Relaxed point defects in Zn4Te3Se (P-43m)

Each is one defect in a periodic cell, named by the atoms that it adds and removes. Nearby atoms may have rearranged, and its site needn't be the most stable one. Unless it was free, the lattice is the bulk crystal's, which may come from another functional.

One interstitial N atom (NSe8Te24Zn32, net moment 1 μB), relaxed in r2SCAN+rVV10 with the lattice free:
65
Lattice="11.8338 0.0539 -0.0002 0.0536 11.9758 0.0079 11.8871 12.0376 12.1046" pbc="T T T"
Se 5.951 6.011 0.017
Se 5.976 12.007 0.015
Zn 1.153 1.563 1.144
Zn 10.71 4.468 1.211
Zn 7.353 1.503 1.426
Zn 4.511 4.549 1.439
Zn 1.467 7.473 1.411
Zn 10.457 10.552 1.414
Zn 7.451 7.384 1.486
Zn 4.494 10.62 1.488
N 11.822 3.015 1.821
Te 9.09 5.88 2.928
Te 14.69 12.185 2.905
Te 5.935 3.025 3.015
Te 2.974 6.017 3.002
Te 5.976 9.007 2.984
Te 11.882 9.045 3.008
Te 8.956 12.024 2.998
Te 12.055 14.93 3.788
Zn 7.445 4.57 4.515
Zn 10.425 7.472 4.532
Zn 7.371 10.587 4.548
Zn 13.329 10.637 4.529
Zn 16.294 13.518 4.516
Zn 4.555 7.456 4.55
Zn 13.35 4.918 4.817
Zn 10.369 13.206 4.825
Se 5.997 6.007 5.98
Te 8.894 9.017 5.999
Te 14.862 9.082 5.994
Se 5.924 12.031 5.976
Te 8.93 14.997 6.093
Te 14.881 15.083 6.096
Se 11.82 6.2 6.176
Se 11.922 11.905 6.172
Zn 7.369 7.468 7.46
Zn 13.342 7.599 7.527
Zn 10.421 10.495 7.532
Zn 16.393 10.623 7.459
Zn 13.33 13.485 7.523
Zn 19.165 13.491 7.474
Zn 10.483 16.584 7.53
Zn 16.48 16.63 7.488
Te 17.797 9.072 9.047
Te 8.869 11.986 9.021
Te 14.94 18.082 9.03
Te 14.881 12.047 9.063
Te 11.907 15.034 9.078
Te 17.826 15.059 9.08
Te 20.765 18.074 9.072
Te 11.933 21.016 9.107
Zn 13.339 10.584 10.595
Zn 10.402 13.444 10.551
Zn 16.405 13.496 10.638
Zn 13.399 16.629 10.56
Zn 19.24 16.623 10.642
Zn 10.479 19.471 10.615
Zn 16.449 19.499 10.65
Zn 19.254 22.596 10.65
Se 11.808 11.949 11.953
Te 14.873 15.068 12.049
Se 11.994 18.099 11.986
Te 20.774 15.059 12.053
Te 20.782 21.038 12.101
Te 14.921 21.056 12.099
